Trigonal Cs2RbAg3As2 from first principles

Cs2RbAg3As2 was built from Cs3Li3As2 (R-3m; itself a constructed crystal) by replacing Li by Ag, then replacing 33.3% of the Cs by Rb in an ordered pattern.

VASP relaxed the cell in HSE06, with PBE PAW potentials (As, Rb_sv, Ag, Cs_sv), a 450 eV cutoff, Gaussian smearing of 0.02 eV, 25% exact exchange screened at 0.2 1/Å, and energies, forces and stresses corrected to twice the k-points along each axis by r2SCAN's change. A copy was also relaxed with r2SCAN (VASP) and the machine-learned potential PET-MAD-S 1.6+D3(BJ).

Computing times, on virtual CPUs of a shared Intel Xeon server
Method | k-points | One run
HSE06 (VASP) | 2×2×2 | not given
r2SCAN (VASP) | 5×5×5 | not given
r2SCAN+D3(BJ) (GPAW) | 5×5×5 | 11 min on 6 CPUs
OFR2 (VASP) | 5×5×5 | not given
DSH (VASP) | 3×3×3 | not given
PET-MAD-S 1.6+D3(BJ) | n/a | under 1 s on 1 CPU
One run is the wall time to compute the 8-atom cell from scratch, at fixed geometry with those k-points, plus any analysis of its bands, orbitals and charges, which differs between methods. One run of DSH (VASP) leaves out the run for its permittivity. Semilocal runs correct the energies, forces and stresses of HSE06 (VASP) for a coarse k-mesh, and a single run's time leaves them out.

The HSE06 k-mesh is coarse, which can put its gap about 0.1 eV off.

The crystal is trigonal (R-3m). Its primitive cell in JSON:
{"lattice_angstrom": [[3.2508, 5.6305, 0.0], [-3.2508, 5.6305, 0.0], [0.0, -3.7537, 7.3387]], "species": ["Ag", "Ag", "Ag", "As", "As", "Rb", "Cs", "Cs"], "fractional": [[0.0, 0.0, 0.5], [0.5, 0.0, 0.5], [0.0, 0.5, 0.5], [0.2448, 0.2448, 0.7345], [0.7552, 0.7552, 0.2655], [0.0, 0.0, 0.0], [0.4078, 0.4078, 0.2235], [0.5922, 0.5922, 0.7765]]}

Method | Band gap (eV) | Formation energy (eV/atom) | Volume per atom (Å³) | Bulk modulus (GPa)
HSE06 | 2.06 | −0.395 | 33.58 | 20
r2SCAN | 1.71 | −0.425 | 32.83 | 21
PET-MAD-S 1.6+D3(BJ) | n/a | −0.393 | 31.58 | 22

In HSE06 the gap is indirect; the conduction edge is mainly Ag p and As p.

At 0 K, PBEsol in the program VASP finds no imaginary vibration at the zone centre. Its HSE06 energy of mixing from Cs3Ag3As2 and Rb3Ag3As2 in the R-3m structure is +20 meV/atom.